Relaxed structures: P42/mnm CrO2(100) on P63mc CdSe(10-10)

5 cells of CrO2(100) on 2 of CdSe(10-10), with [010] along [1-210]; the film is strained by −1.8% and −3.2% in the plane and +2.8% along its normal. The learned potential PET-MAD placed the film on the substrate, for up to three pairs of terminations. DFT then relaxed up to 6 Å on each side of the interface, with the rest of the substrate held and the rest of the film rigid, and the same atoms of each slab alone.

The interface (24 Cd, 30 Cr, 60 O and 24 Se atoms), relaxed in r2SCAN+rVV10:
138
Lattice="4.3285 0 0 0 14.0974 0 0 0 50.4" pbc="T T F"
Se 2.163 4.154 7.686
Se 2.163 11.203 7.686
Cd 2.167 6.536 8.523
Cd 2.167 13.584 8.523
Cd 0 3.524 9.034
Cd 0 10.572 9.034
Se 0.001 0.805 9.154
Se 0.001 7.853 9.154
Se 4.328 4.354 11.588
Se 4.328 11.402 11.588
Cd 0.001 7.003 11.673
Cd 0.001 14.052 11.673
Se 2.164 0.87 12.866
Cd 2.164 3.523 12.866
Se 2.164 7.919 12.866
Cd 2.164 10.571 12.866
Se 2.164 4.394 15.365
Cd 2.164 7.047 15.365
Se 2.164 11.443 15.365
Cd 2.164 14.096 15.365
Se 0 0.87 16.614
Cd 0 3.523 16.614
Se 0 7.919 16.614
Cd 0 10.571 16.614
Se 0 4.394 19.113
Cd 0 7.047 19.113
Se 0 11.443 19.113
Cd 0 14.096 19.113
Se 2.164 0.87 20.363
Cd 2.164 3.523 20.363
Se 2.164 7.919 20.363
Cd 2.164 10.571 20.363
Se 2.164 4.394 22.862
Cd 2.164 7.047 22.862
Se 2.164 11.443 22.862
Cd 2.164 14.096 22.862
Se 4.326 0.878 24.071
Cd 4.327 3.527 24.082
Cd 4.328 10.481 24.064
Se 4.282 7.84 24.21
Se 0.372 4.434 26.529
Se 0.41 11.402 26.526
Cd 4.155 13.975 26.523
Cd 3.946 6.987 26.797
Cd 2.598 3.335 27.617
Se 2.026 0.793 27.701
Cd 2.674 10.345 27.696
Se 1.756 7.911 28.025
O 3.949 6.276 29.499
O 3.915 9.484 29.521
O 3.84 0.792 29.622
O 3.801 3.546 29.579
O 3.896 12.117 29.581
Cr 0.317 7.854 30.356
Cr 0.118 2.186 30.593
Cr 0.127 5.008 30.579
Cr 0.122 13.492 30.579
Cr 0.148 10.71 30.652
O 1.262 0.794 31.191
O 1.275 3.62 31.157
O 1.217 6.404 31.229
O 1.246 9.321 31.211
O 1.294 12.075 31.208
O 3.335 7.857 31.814
O 3.357 2.213 31.937
O 3.347 5.023 31.898
O 3.368 10.684 31.936
O 3.362 13.477 31.931
Cr 2.395 6.468 32.704
Cr 2.4 9.23 32.728
Cr 2.365 0.797 32.774
Cr 2.358 3.627 32.784
Cr 2.365 12.077 32.815
O 1.466 7.847 33.539
O 1.433 2.212 33.554
O 1.458 5.044 33.551
O 1.461 10.652 33.568
O 1.432 13.489 33.567
O 3.635 6.445 34.126
O 3.635 9.245 34.138
O 3.615 0.799 34.164
O 3.617 3.624 34.156
O 3.621 12.073 34.17
Cr 0.187 2.211 35.016
Cr 0.197 5.034 35.002
Cr 0.196 7.844 34.999
Cr 0.199 10.658 35.013
Cr 0.189 13.486 35.024
O 1.076 0.797 35.882
O 1.076 3.617 35.882
O 1.076 6.436 35.882
O 1.076 9.256 35.882
O 1.076 12.075 35.882
O 3.24 2.207 36.359
O 3.24 5.026 36.359
O 3.24 7.846 36.359
O 3.24 10.665 36.359
O 3.24 13.485 36.359
Cr 2.386 0.797 37.253
Cr 2.386 3.617 37.253
Cr 2.386 6.436 37.253
Cr 2.386 9.256 37.253
Cr 2.386 12.075 37.253
O 1.532 2.207 38.146
O 1.532 5.026 38.146
O 1.532 7.846 38.146
O 1.532 10.665 38.146
O 1.532 13.485 38.146
O 3.696 0.797 38.623
O 3.696 3.617 38.623
O 3.696 6.436 38.623
O 3.696 9.256 38.623
O 3.696 12.075 38.623
Cr 0.222 2.207 39.517
Cr 0.222 5.026 39.517
Cr 0.222 7.846 39.517
Cr 0.222 10.665 39.517
Cr 0.222 13.485 39.517
O 1.076 0.797 40.41
O 1.076 3.617 40.41
O 1.076 6.436 40.41
O 1.076 9.256 40.41
O 1.076 12.075 40.41
O 3.24 2.207 40.887
O 3.24 5.026 40.887
O 3.24 7.846 40.887
O 3.24 10.665 40.887
O 3.24 13.485 40.887
Cr 2.386 0.797 41.78
Cr 2.386 3.617 41.78
Cr 2.386 6.436 41.78
Cr 2.386 9.256 41.78
Cr 2.386 12.075 41.78
O 1.532 2.207 42.674
O 1.532 5.026 42.674
O 1.532 7.846 42.674
O 1.532 10.665 42.674
O 1.532 13.485 42.674

The strained slab of P42/mnm CrO2(100) alone (30 Cr and 60 O atoms), relaxed in r2SCAN+rVV10:
90
Lattice="4.3285 0 0 0 14.0974 0 0 0 26.88" pbc="T T F"
O 4.275 0.618 6.892
O 4.275 3.437 6.892
O 4.275 6.257 6.892
O 4.275 9.076 6.892
O 4.275 11.896 6.892
Cr 0.493 2.027 7.859
Cr 0.493 4.847 7.859
Cr 0.493 7.666 7.859
Cr 0.493 10.486 7.859
Cr 0.493 13.305 7.859
O 1.623 0.618 8.525
O 1.623 3.437 8.525
O 1.623 6.256 8.525
O 1.623 9.076 8.525
O 1.623 11.895 8.525
O 3.71 2.027 9.211
O 3.71 4.847 9.211
O 3.71 7.666 9.211
O 3.71 10.486 9.211
O 3.71 13.305 9.211
Cr 2.732 0.618 10.076
Cr 2.732 3.437 10.076
Cr 2.732 6.256 10.076
Cr 2.732 9.076 10.076
Cr 2.732 11.895 10.076
O 1.811 2.028 10.876
O 1.811 4.847 10.876
O 1.811 7.666 10.876
O 1.811 10.486 10.876
O 1.811 13.305 10.876
O 3.985 0.618 11.468
O 3.985 3.437 11.468
O 3.985 6.256 11.468
O 3.985 9.076 11.468
O 3.985 11.895 11.468
Cr 0.549 2.027 12.331
Cr 0.549 4.846 12.331
Cr 0.549 7.666 12.331
Cr 0.549 10.485 12.331
Cr 0.549 13.305 12.331
O 1.433 0.618 13.202
O 1.433 3.437 13.202
O 1.433 6.256 13.202
O 1.433 9.076 13.202
O 1.433 11.896 13.202
O 3.598 2.027 13.678
O 3.598 4.847 13.678
O 3.598 7.666 13.678
O 3.598 10.486 13.678
O 3.598 13.305 13.678
Cr 2.743 0.618 14.572
Cr 2.743 3.437 14.572
Cr 2.743 6.256 14.572
Cr 2.743 9.076 14.572
Cr 2.743 11.896 14.572
O 1.889 2.027 15.466
O 1.889 4.847 15.466
O 1.889 7.666 15.466
O 1.889 10.486 15.466
O 1.889 13.305 15.466
O 4.053 0.618 15.942
O 4.053 3.437 15.942
O 4.053 6.256 15.942
O 4.053 9.076 15.942
O 4.053 11.896 15.942
Cr 0.579 2.027 16.836
Cr 0.579 4.847 16.836
Cr 0.579 7.666 16.836
Cr 0.579 10.486 16.836
Cr 0.579 13.305 16.836
O 1.433 0.618 17.73
O 1.433 3.437 17.73
O 1.433 6.256 17.73
O 1.433 9.076 17.73
O 1.433 11.896 17.73
O 3.598 2.027 18.206
O 3.598 4.847 18.206
O 3.598 7.666 18.206
O 3.598 10.486 18.206
O 3.598 13.305 18.206
Cr 2.743 0.618 19.1
Cr 2.743 3.437 19.1
Cr 2.743 6.256 19.1
Cr 2.743 9.076 19.1
Cr 2.743 11.896 19.1
O 1.889 2.027 19.993
O 1.889 4.847 19.993
O 1.889 7.666 19.993
O 1.889 10.486 19.993
O 1.889 13.305 19.993
